Relaxed structures from a DFT study of a vacancy of Zn next to a vacancy of Zn in ZnS (F-43m)

They can include metastable forms and reference structures, such as a clean host or a free molecule. Learned potentials proposed many of the starting structures, and made any amorphous part.

A periodic cell (S128Zn126, charge -2), relaxed in DD-r2SCAN (18.4% exact exchange):
254
Lattice="-10.7866 10.7866 10.7866 10.7866 -10.7866 10.7866 10.7866 10.7866 -10.7866" pbc="T T T"
Zn 10.77 8.084 -8.085
S 9.423 12.13 -6.758
S 9.438 6.729 -6.721
Zn 10.783 5.38 -5.367
Zn 8.062 8.105 -5.409
Zn 10.774 10.796 -5.408
Zn 8.056 13.471 -5.41
S 12.133 6.783 -4.073
S 9.428 9.45 -4.058
S 6.716 12.12 -4.069
S 4.073 4.034 -4.026
S 9.464 4.005 -3.982
S 14.84 4.056 -4.05
S 6.75 6.733 -4.035
Zn 5.403 2.699 -2.655
Zn 16.143 2.674 -2.666
Zn 8.098 5.397 -2.687
Zn 13.548 5.492 -2.75
Zn 5.376 8.105 -2.723
Zn 10.783 8.119 -2.71
Zn 8.067 10.801 -2.718
Zn 5.375 13.471 -2.729
Zn 10.897 2.76 -2.589
S 12.193 4.236 -1.384
S 9.427 6.785 -1.358
S 6.727 9.45 -1.357
S 4.027 12.13 -1.362
S 9.43 12.131 -1.355
S 6.724 14.811 -1.361
S 14.794 1.34 -1.342
S 20.223 1.347 -1.342
S 1.355 4.045 -1.347
S 6.803 4.005 -1.321
S 17.514 4.038 -1.346
S 4.064 6.729 -1.347
S 4.024 17.503 -1.342
S 10 1.522 -0.785
Zn 13.358 2.692 -0.083
Zn 5.418 0.027 0.021
Zn 2.696 2.697 0.002
Zn 18.848 2.677 0.011
Zn 16.132 5.344 0.013
Zn 5.418 5.38 -0.002
Zn 10.791 5.473 0.006
Zn 2.7 8.084 -0.015
Zn 8.075 8.119 -0.002
Zn 5.377 10.796 -0.011
Zn 2.684 13.471 -0.011
Zn 8.085 13.485 -0.002
Zn 5.389 16.154 0.003
Zn 16.092 -0.062 0.063
Zn 8.196 2.76 0.112
S 11.491 1.437 0.706
S 1.348 1.34 1.337
S 17.508 1.343 1.338
S 6.785 1.356 1.349
S 4.058 4.039 1.344
S 14.763 3.977 1.321
S 1.353 6.739 1.346
S 6.712 6.783 1.348
S 4.026 9.451 1.346
S 1.336 12.126 1.349
S 6.73 12.134 1.348
S 14.76 -1.31 1.379
S 9.401 4.236 1.408
S 12.152 6.786 1.367
S 9.436 9.452 1.353
S -1.349 14.831 1.357
S 4.025 14.815 1.352
S 1.344 17.525 1.354
Zn 10.702 2.693 2.573
Zn 10.8 -2.603 2.689
Zn 8.16 -0.093 2.652
Zn 2.707 0.002 2.685
Zn 18.83 -0.01 2.689
Zn 16.104 2.617 2.736
Zn -0.013 2.684 2.686
Zn 5.424 2.689 2.686
Zn 13.465 5.35 2.68
Zn 2.703 5.387 2.693
Zn 0.007 8.088 2.701
Zn 5.366 8.115 2.706
Zn 10.787 8.112 2.711
Zn -2.694 10.776 2.697
Zn 2.683 10.788 2.708
Zn 8.083 10.796 2.703
Zn 0 13.484 2.697
Zn 5.381 13.477 2.705
Zn 2.691 16.174 2.705
Zn 8.035 5.492 2.763
S 14.834 -4.045 4.049
S 17.506 -1.36 4.037
S 1.344 -1.336 4.028
S 12.164 -1.31 3.975
S 4.056 1.347 4.033
S 9.443 1.34 4.009
S 14.751 1.292 3.966
S 1.35 4.028 4.027
S 12.106 3.977 3.978
S 17.509 4.036 4.02
S -1.344 6.717 4.026
S 4.039 6.74 4.045
S 14.818 6.72 4.033
S 6.738 14.819 4.045
S 4.044 17.527 4.041
S 6.738 -1.357 4.051
S 6.735 4.056 4.055
S 9.444 6.784 4.082
S -4.041 9.424 4.054
S 1.342 9.437 4.062
S 6.737 9.447 4.05
S -1.343 12.125 4.05
S 4.031 12.134 4.058
S -4.028 14.821 4.074
S 1.342 14.825 4.059
Zn 13.411 -2.636 5.307
Zn 10.848 -0.062 5.307
Zn 16.089 0.04 5.304
Zn 13.521 2.617 5.319
Zn 10.798 5.344 5.347
Zn 10.784 -5.381 5.392
Zn 16.169 -5.371 5.384
Zn 2.704 -2.672 5.368
Zn 8.116 -2.707 5.374
Zn 5.41 -0.003 5.384
Zn 2.703 2.691 5.383
Zn 8.119 2.674 5.358
Zn 0.001 5.367 5.39
Zn 5.386 5.394 5.406
Zn 16.17 5.363 5.385
Zn -2.683 8.046 5.377
Zn 2.695 8.08 5.42
Zn 8.08 8.112 5.424
Zn 13.483 8.072 5.388
Zn 0.02 10.813 5.42
Zn 5.382 10.783 5.412
Zn -2.657 13.486 5.405
Zn 2.685 13.475 5.425
Zn 8.081 13.482 5.409
S 12.146 -4.054 6.741
S 6.746 -4.044 6.739
S 14.822 -1.36 6.721
S 4.049 -1.34 6.739
S 9.438 -1.344 6.731
S 1.347 1.347 6.732
S 12.123 1.343 6.723
S 6.752 1.351 6.731
S -1.363 4.025 6.726
S 4.043 4.032 6.739
S 9.439 4.038 6.729
S 14.805 4.036 6.724
S -4.051 6.727 6.737
S 1.344 6.704 6.726
S 6.738 6.743 6.748
S 12.126 6.721 6.721
S -6.734 9.424 6.748
S -1.302 9.383 6.732
S 4.049 9.43 6.739
S 9.437 -6.748 6.751
S 9.441 9.454 6.758
S -4.013 12.124 6.775
S 1.347 12.142 6.787
S 6.73 12.138 6.753
Zn -2.913 10.455 7.875
Zn 13.474 -0.01 8.045
Zn 10.781 -8.09 8.1
Zn 8.078 -5.402 8.094
Zn 13.486 -5.386 8.081
Zn 5.423 -2.675 8.082
Zn 10.784 -2.701 8.059
Zn 2.701 0.01 8.085
Zn 8.109 -0.002 8.071
Zn -0.003 2.699 8.087
Zn 5.407 2.696 8.082
Zn 10.796 2.677 8.063
Zn -2.693 5.377 8.095
Zn 2.705 5.394 8.102
Zn 8.092 5.385 8.079
Zn 13.471 5.371 8.075
Zn -5.411 8.046 8.106
Zn 5.372 8.08 8.118
Zn 10.782 8.072 8.08
Zn -8.091 10.776 8.094
Zn 8.069 10.785 8.111
Zn 0.093 8.068 8.183
Zn 2.65 10.694 8.161
S 4.08 -4.002 9.446
S 9.435 -4.048 9.434
S 12.134 -1.359 9.43
S 1.351 -1.335 9.438
S 6.756 -1.332 9.443
S 9.443 1.347 9.438
S 4.051 1.351 9.438
S 1.345 4.033 9.437
S 6.749 4.039 9.438
S 12.121 4.039 9.437
S -1.356 6.709 9.432
S 4.04 6.722 9.444
S 9.433 6.739 9.437
S 6.729 9.443 9.44
S 12.134 9.424 9.436
S -6.738 12.125 9.445
S -4.056 9.383 9.486
S 1.315 9.434 9.468
Zn 10.783 -5.394 10.782
Zn 2.709 -2.675 10.788
Zn 8.078 -2.715 10.784
Zn -0.001 0.013 10.787
Zn 5.403 0.01 10.787
Zn 10.786 -0.016 10.774
Zn 2.704 2.709 10.791
Zn 8.098 2.697 10.782
Zn 0.018 5.411 10.806
Zn 5.39 5.405 10.785
Zn 10.78 5.393 10.784
Zn -8.088 8.088 10.795
Zn 8.057 8.086 10.786
Zn 2.688 8.184 10.801
Zn 10.773 10.771 10.787
Zn -2.605 8.068 10.882
S 9.436 -6.747 12.122
S 6.719 -4.066 12.127
S 9.434 -1.362 12.135
S 4.058 -1.333 12.146
S 1.353 1.351 12.141
S 6.752 1.35 12.145
S -1.351 4.033 12.133
S 4.053 4.041 12.146
S -4.063 6.704 12.133
S 1.347 6.739 12.135
S 6.739 6.733 12.147
S -6.726 9.437 12.131
S -1.321 9.434 12.104
S 9.428 9.427 12.136
Zn 5.306 8.151 13.412
Zn 8.073 -5.416 13.473
Zn 5.386 -2.715 13.485
Zn 2.703 0.012 13.491
Zn 0.002 2.709 13.492
Zn 5.405 2.71 13.49
Zn -2.686 5.394 13.493
Zn 2.689 5.431 13.477
Zn 8.08 5.401 13.487
Zn -5.368 8.08 13.483
S 1.358 -1.333 14.846
S -1.35 1.351 14.84
S 4.059 1.353 14.848
S 1.358 4.041 14.841
S -1.344 6.722 14.828
Zn -0.001 0.01 16.191
Zn 5.389 -0.009 16.177
Zn 2.701 2.71 16.193
Zn -5.382 5.394 16.174
S 1.357 1.35 17.54

A periodic cell (S128Zn126, charge -3, net moment 1 μB), relaxed in DD-r2SCAN (18.4% exact exchange):
254
Lattice="-10.7866 10.7866 10.7866 10.7866 -10.7866 10.7866 10.7866 10.7866 -10.7866" pbc="T T T"
Zn 10.776 8.093 -8.092
S 9.437 6.745 -6.739
S 9.43 12.132 -6.745
Zn 10.78 5.39 -5.389
Zn 8.061 8.105 -5.41
Zn 10.776 10.788 -5.396
Zn 8.068 13.48 -5.394
Zn 5.396 16.168 -5.39
S 6.722 12.121 -4.064
S 4.053 4.041 -4.041
S 9.446 4.047 -4.044
S 14.835 4.045 -4.046
S 6.742 6.741 -4.044
S 12.138 6.741 -4.043
S 9.434 9.435 -4.047
Zn 5.414 2.694 -2.696
Zn 16.157 2.675 -2.674
Zn 8.086 5.381 -2.7
Zn 13.476 5.375 -2.685
Zn 5.376 8.105 -2.725
Zn 10.78 8.084 -2.698
Zn 8.071 10.793 -2.715
Zn 5.392 13.48 -2.717
Zn 2.702 16.177 -2.701
Zn 10.738 2.642 -2.643
S 6.739 9.435 -1.352
S 4.041 12.132 -1.356
S 9.432 12.132 -1.354
S 6.737 14.828 -1.356
S 4.052 1.345 -1.345
S 9.516 1.321 -1.27
S 14.828 1.346 -1.345
S 1.353 4.042 -1.344
S 6.741 4.047 -1.34
S 12.138 4.038 -1.349
S 4.047 6.745 -1.349
S 9.44 6.736 -1.346
S 12.133 9.438 -1.348
Zn 5.433 -0.001 0.004
Zn 21.564 -0.003 0.002
Zn 8.143 2.642 -0.048
Zn 13.439 2.647 0.044
Zn 2.705 2.692 0
Zn 18.854 2.684 0.012
Zn 5.397 5.39 -0.006
Zn 10.788 5.363 0.002
Zn 16.168 5.375 0.007
Zn 2.694 8.093 -0.01
Zn 8.088 8.084 -0.006
Zn 13.481 8.081 0.002
Zn 5.389 10.788 -0.01
Zn 2.696 13.478 -0.009
S 4.051 -1.348 1.349
S 9.481 -1.313 1.321
S 20.218 -1.348 1.348
S 1.348 1.345 1.349
S 12.135 1.286 1.349
S 17.516 1.351 1.343
S 14.832 4.038 1.345
S 1.348 6.744 1.349
S 12.134 6.738 1.349
S -1.349 9.439 1.349
S 4.044 9.439 1.348
S 9.438 9.438 1.347
S 1.348 12.132 1.349
S 6.74 12.135 1.344
S 4.041 14.829 1.343
S 1.348 17.531 1.349
S 14.787 -1.313 1.376
S 6.752 1.351 1.354
S 4.045 4.046 1.352
S 9.437 4.038 1.352
S 6.743 6.741 1.352
S -1.345 14.829 1.354
Zn 8.162 -0.057 2.645
Zn 5.419 -2.696 2.697
Zn 10.796 -2.578 2.687
Zn 2.705 -0.003 2.695
Zn 18.836 -0.001 2.693
Zn 10.829 2.647 2.653
Zn 16.126 2.642 2.745
Zn -0.01 2.692 2.697
Zn 5.414 2.684 2.685
Zn -2.702 5.39 2.703
Zn 2.697 5.393 2.699
Zn 8.101 5.375 2.691
Zn 13.481 5.363 2.695
Zn 0.002 8.093 2.707
Zn 5.393 8.087 2.699
Zn 10.788 8.081 2.695
Zn -2.694 10.788 2.707
Zn 2.694 10.784 2.706
Zn 8.09 10.79 2.695
Zn 0 13.478 2.706
Zn 5.391 13.485 2.698
Zn 2.698 16.179 2.698
S 4.046 -4.044 4.044
S 14.833 -4.037 4.047
S 17.509 -1.35 4.039
S 1.347 -1.348 4.045
S 12.162 -1.313 4.002
S 9.441 1.346 4.042
S 14.753 1.321 3.967
S 4.044 1.35 4.046
S 1.343 4.042 4.042
S 6.74 4.045 4.049
S 12.13 4.038 4.046
S -1.352 6.745 4.046
S 4.043 6.743 4.047
S 9.436 6.743 4.047
S 14.829 6.736 4.043
S -4.044 9.435 4.049
S 6.744 9.441 4.042
S 4.045 12.137 4.045
S 1.351 14.832 4.046
S 6.74 14.83 4.041
S 6.739 -1.344 4.052
S 1.348 9.439 4.052
S -1.345 12.132 4.053
S -4.042 14.828 4.053
Zn 13.414 -2.639 5.319
Zn 10.838 -0.057 5.321
Zn 16.086 0.049 5.3
Zn 13.531 2.642 5.34
Zn 5.395 -5.395 5.396
Zn 10.784 -5.372 5.384
Zn 16.165 -5.374 5.379
Zn 2.698 -2.699 5.394
Zn 8.109 -2.697 5.374
Zn 5.404 -0.004 5.387
Zn 2.697 2.698 5.392
Zn 8.111 2.675 5.372
Zn -0.001 5.398 5.402
Zn 5.395 5.391 5.396
Zn 10.792 5.375 5.382
Zn -2.681 8.105 5.422
Zn 2.696 8.091 5.42
Zn 8.087 8.086 5.396
Zn -5.376 10.793 5.412
Zn 0.003 10.786 5.434
Zn 5.386 10.782 5.405
Zn -2.697 13.48 5.414
Zn 2.684 13.471 5.415
S 9.442 -6.743 6.743
S 12.142 -4.052 6.746
S 6.742 -4.043 6.74
S 14.825 -1.35 6.723
S 4.042 -1.345 6.745
S 9.431 -1.344 6.744
S 1.343 1.349 6.741
S 6.739 1.352 6.744
S 12.129 1.351 6.731
S -1.357 4.041 6.738
S 4.04 4.043 6.741
S 9.434 4.045 6.743
S 14.823 4.047 6.741
S -4.047 6.741 6.741
S 1.34 6.735 6.738
S 6.74 6.743 6.743
S 12.131 6.741 6.74
S -6.739 9.435 6.744
S 4.051 9.443 6.74
S 9.44 9.441 6.739
S 6.743 12.139 6.74
S -1.343 9.436 6.761
S -4.026 12.121 6.761
S 1.353 12.137 6.753
Zn 13.479 -0.001 8.05
Zn 10.785 -8.089 8.092
Zn 8.087 -5.395 8.088
Zn 13.484 -5.389 8.082
Zn 5.395 -2.7 8.088
Zn 10.786 -2.696 8.064
Zn 2.694 0.003 8.091
Zn 8.096 -0.004 8.079
Zn -0.003 2.709 8.093
Zn 5.395 2.701 8.088
Zn 10.798 2.684 8.069
Zn -2.683 5.413 8.105
Zn 2.698 5.415 8.1
Zn 8.087 5.391 8.088
Zn -5.366 8.105 8.107
Zn 5.373 8.089 8.11
Zn 10.784 8.088 8.09
Zn -8.08 10.788 8.094
Zn 8.078 10.782 8.096
Zn 0.068 8.148 8.165
Zn 2.644 10.73 8.163
Zn -2.604 10.835 8.184
S 9.438 -9.436 9.438
S 6.742 -6.741 9.435
S 4.046 -4.044 9.437
S 9.439 -4.044 9.437
S 6.738 -1.345 9.441
S 12.134 -1.348 9.432
S 4.042 1.352 9.441
S 9.437 1.35 9.439
S 1.342 4.048 9.439
S 6.742 4.043 9.442
S 12.131 4.046 9.438
S -6.742 6.745 9.436
S -1.351 6.749 9.437
S 4.041 6.736 9.442
S 9.436 6.743 9.44
S -9.438 9.439 9.439
S -4.027 9.436 9.444
S 6.743 9.443 9.432
S 1.32 9.474 9.482
Zn 10.785 -5.394 10.785
Zn 8.089 -2.699 10.785
Zn -0.003 0.005 10.784
Zn 5.392 0.003 10.789
Zn 10.788 -0.003 10.778
Zn -2.694 2.709 10.784
Zn 2.694 2.717 10.789
Zn 8.091 2.698 10.786
Zn -5.385 5.398 10.786
Zn 0.011 5.444 10.799
Zn 5.383 5.415 10.785
Zn 10.784 5.393 10.786
Zn -8.081 8.093 10.789
Zn 8.063 8.091 10.787
Zn 2.686 8.209 10.797
Zn 5.32 10.73 10.839
Zn -2.623 8.148 10.855
S 9.437 -6.741 12.132
S 6.739 -4.046 12.132
S 4.044 -1.349 12.137
S 6.742 1.349 12.14
S 1.348 1.35 12.135
S -1.349 4.048 12.13
S 4.044 4.048 12.141
S -4.049 6.735 12.128
S 6.745 6.735 12.142
S 1.348 6.76 12.135
Zn 5.318 8.148 13.415
Zn 5.394 -2.703 13.49
Zn 2.699 0.005 13.486
Zn 0.001 2.717 13.482
Zn 5.39 2.709 13.486
Zn -2.688 5.415 13.485
Zn 2.684 5.444 13.472
Zn 8.081 5.398 13.484
S 6.741 -6.739 14.824
S 1.35 -1.349 14.831
S 4.051 1.345 14.838
S -1.346 1.352 14.829
S 1.353 4.048 14.832
S -1.345 6.736 14.828
Zn 2.702 -2.703 16.182
Zn 0.002 0.003 16.179
Zn -2.7 2.701 16.183
Zn 2.699 2.709 16.177
S 1.352 1.349 17.529

A periodic cell (S128Zn126, charge -2), relaxed in r2SCAN:
254
Lattice="-10.7804 10.7804 10.7804 10.7804 -10.7804 10.7804 10.7804 10.7804 -10.7804" pbc="T T T"
Zn 10.764 8.079 -8.08
S 9.418 12.123 -6.755
S 9.432 6.725 -6.717
Zn 10.776 5.376 -5.363
Zn 8.056 8.101 -5.407
Zn 10.768 10.791 -5.405
Zn 8.052 13.464 -5.407
S 12.125 6.779 -4.07
S 9.422 9.446 -4.056
S 6.711 12.114 -4.068
S 4.07 4.033 -4.024
S 9.458 4.003 -3.979
S 14.831 4.053 -4.046
S 6.745 6.731 -4.034
Zn 5.399 2.699 -2.654
Zn 16.132 2.671 -2.663
Zn 8.092 5.395 -2.687
Zn 13.539 5.488 -2.749
Zn 5.372 8.101 -2.723
Zn 10.776 8.115 -2.71
Zn 8.062 10.796 -2.717
Zn 5.372 13.464 -2.727
Zn 10.885 2.756 -2.584
S 12.184 4.233 -1.383
S 9.42 6.781 -1.359
S 6.723 9.445 -1.357
S 4.024 12.123 -1.361
S 9.425 12.125 -1.354
S 6.721 14.803 -1.36
S 14.783 1.338 -1.338
S 20.211 1.346 -1.34
S 1.354 4.043 -1.346
S 6.8 4.003 -1.32
S 17.503 4.035 -1.344
S 4.062 6.725 -1.347
S 4.024 17.495 -1.341
S 9.989 1.507 -0.79
Zn 13.346 2.692 -0.079
Zn 5.416 0.028 0.021
Zn 2.694 2.696 0.002
Zn 18.837 2.675 0.013
Zn 16.122 5.341 0.013
Zn 5.416 5.376 -0.002
Zn 10.784 5.471 0.005
Zn 2.699 8.079 -0.014
Zn 8.069 8.115 -0.003
Zn 5.374 10.79 -0.011
Zn 2.683 13.463 -0.011
Zn 5.386 16.145 0.004
Zn 16.082 -0.064 0.064
Zn 8.195 2.756 0.106
S 11.493 1.427 0.715
S 1.347 1.339 1.337
S 17.496 1.341 1.338
S 6.784 1.354 1.348
S 4.056 4.036 1.343
S 14.754 3.974 1.321
S 1.352 6.735 1.345
S 6.709 6.779 1.346
S 4.024 9.445 1.345
S 1.335 12.12 1.348
S 6.726 12.127 1.348
S 14.744 -1.305 1.383
S 9.396 4.233 1.405
S 12.145 6.782 1.366
S 9.43 9.446 1.352
S -1.348 14.823 1.355
S 4.023 14.806 1.351
S 1.344 17.516 1.353
Zn 8.157 -0.094 2.65
Zn 10.699 2.692 2.568
Zn 10.792 -2.603 2.691
Zn 2.706 0.002 2.683
Zn 18.819 -0.01 2.687
Zn 16.095 2.615 2.737
Zn -0.012 2.683 2.684
Zn 5.422 2.687 2.683
Zn 13.457 5.347 2.679
Zn 2.702 5.384 2.691
Zn 0.007 8.083 2.7
Zn 5.364 8.11 2.704
Zn 10.78 8.107 2.709
Zn -2.693 10.77 2.695
Zn 2.682 10.782 2.707
Zn 8.078 10.79 2.701
Zn 0.001 13.477 2.696
Zn 5.378 13.469 2.704
Zn 2.689 16.165 2.703
Zn 8.03 5.488 2.76
S 14.825 -4.041 4.046
S 6.736 -1.356 4.048
S 17.494 -1.359 4.034
S 1.344 -1.335 4.025
S 12.162 -1.305 3.966
S 4.055 1.347 4.03
S 9.441 1.338 4.005
S 14.736 1.286 3.957
S 1.349 4.026 4.025
S 12.1 3.974 3.976
S 17.498 4.033 4.018
S -1.343 6.714 4.025
S 4.037 6.736 4.043
S 14.81 6.716 4.031
S 6.733 9.441 4.048
S -1.343 12.118 4.047
S 6.734 14.81 4.043
S 4.042 17.517 4.039
S 6.733 4.053 4.052
S 9.439 6.78 4.078
S -4.038 9.419 4.051
S 1.342 9.432 4.061
S 4.029 12.127 4.057
S -4.026 14.813 4.071
S 1.342 14.817 4.057
Zn 13.4 -2.633 5.303
Zn 10.842 -0.064 5.303
Zn 16.078 0.043 5.3
Zn 13.516 2.615 5.316
Zn 10.792 5.341 5.343
Zn 10.777 -5.38 5.39
Zn 16.159 -5.367 5.38
Zn 2.702 -2.67 5.365
Zn 8.111 -2.706 5.372
Zn 5.407 -0.004 5.38
Zn 2.703 2.689 5.379
Zn 8.116 2.671 5.353
Zn 0.002 5.364 5.387
Zn 5.384 5.39 5.402
Zn 16.161 5.361 5.382
Zn -2.681 8.044 5.377
Zn 2.694 8.075 5.417
Zn 8.076 8.106 5.42
Zn 13.476 8.067 5.385
Zn 0.02 10.808 5.417
Zn 5.379 10.777 5.409
Zn -2.656 13.479 5.4
Zn 2.682 13.467 5.424
Zn 8.075 13.474 5.407
S 9.431 -6.745 6.748
S 12.138 -4.051 6.735
S 6.742 -4.042 6.736
S 14.813 -1.359 6.715
S 4.046 -1.339 6.735
S 9.434 -1.343 6.726
S 1.346 1.347 6.728
S 6.749 1.35 6.726
S 12.117 1.341 6.717
S -1.361 4.023 6.722
S 4.042 4.029 6.735
S 9.435 4.035 6.724
S 14.797 4.033 6.72
S -4.048 6.724 6.734
S 1.344 6.701 6.723
S 6.734 6.739 6.744
S 12.119 6.717 6.716
S -6.731 9.419 6.744
S -1.298 9.379 6.731
S 4.046 9.425 6.737
S 9.435 9.449 6.754
S -4.012 12.12 6.77
S 1.346 12.135 6.786
S 6.725 12.13 6.751
Zn -2.915 10.449 7.867
Zn 13.466 -0.01 8.04
Zn 10.774 -8.086 8.096
Zn 8.072 -5.399 8.09
Zn 13.477 -5.382 8.076
Zn 5.419 -2.674 8.078
Zn 10.778 -2.7 8.055
Zn 2.7 0.01 8.08
Zn 8.105 -0.002 8.066
Zn -0.003 2.697 8.082
Zn 5.405 2.693 8.077
Zn 10.791 2.675 8.058
Zn -2.691 5.374 8.091
Zn 2.704 5.39 8.097
Zn 8.089 5.381 8.074
Zn 13.465 5.368 8.07
Zn -5.405 8.044 8.101
Zn 5.37 8.074 8.113
Zn 10.777 8.067 8.075
Zn -8.087 10.77 8.089
Zn 8.064 10.778 8.107
Zn 0.096 8.063 8.18
Zn 2.648 10.686 8.158
S 4.077 -4.001 9.441
S 9.43 -4.046 9.429
S 12.128 -1.359 9.424
S 1.35 -1.334 9.432
S 6.752 -1.332 9.437
S 9.439 1.346 9.432
S 4.049 1.351 9.432
S 1.345 4.031 9.432
S 6.746 4.036 9.432
S 12.115 4.037 9.431
S -1.354 6.706 9.428
S 4.038 6.718 9.439
S 9.427 6.735 9.431
S 6.724 9.437 9.436
S 12.127 9.419 9.43
S -6.735 12.118 9.439
S -4.051 9.379 9.483
S 1.312 9.431 9.469
Zn 10.776 -5.391 10.776
Zn 2.707 -2.673 10.782
Zn 8.073 -2.714 10.778
Zn -0.001 0.013 10.781
Zn 5.4 0.01 10.78
Zn 10.78 -0.016 10.768
Zn -2.7 2.698 10.779
Zn 2.703 2.708 10.784
Zn 8.095 2.695 10.776
Zn 0.018 5.408 10.8
Zn 5.388 5.401 10.778
Zn 10.775 5.39 10.778
Zn -8.082 8.084 10.789
Zn 8.053 8.081 10.78
Zn 2.69 8.177 10.793
Zn 10.766 10.764 10.781
Zn -2.603 8.063 10.878
S 9.43 -6.743 12.116
S 6.715 -4.064 12.12
S 9.429 -1.362 12.128
S 4.056 -1.332 12.139
S 6.748 1.35 12.137
S 1.352 1.351 12.134
S -1.35 4.031 12.127
S 4.051 4.039 12.139
S -4.059 6.701 12.126
S 1.347 6.737 12.129
S 6.734 6.73 12.14
S -6.721 9.432 12.124
S -1.313 9.431 12.094
S 9.422 9.422 12.129
Zn 5.302 8.147 13.402
Zn 8.069 -5.412 13.467
Zn 5.383 -2.713 13.477
Zn 2.701 0.012 13.483
Zn 0.002 2.708 13.485
Zn 5.402 2.708 13.482
Zn -2.685 5.39 13.486
Zn 2.687 5.428 13.469
Zn 8.075 5.398 13.479
Zn -5.365 8.075 13.476
S 1.357 -1.332 14.838
S -1.35 1.351 14.832
S 4.057 1.353 14.839
S 1.357 4.039 14.833
S -1.343 6.719 14.82
Zn -0.002 0.01 16.182
Zn 5.386 -0.009 16.168
Zn 2.699 2.708 16.184
Zn -5.38 5.39 16.166
S 1.355 1.35 17.53
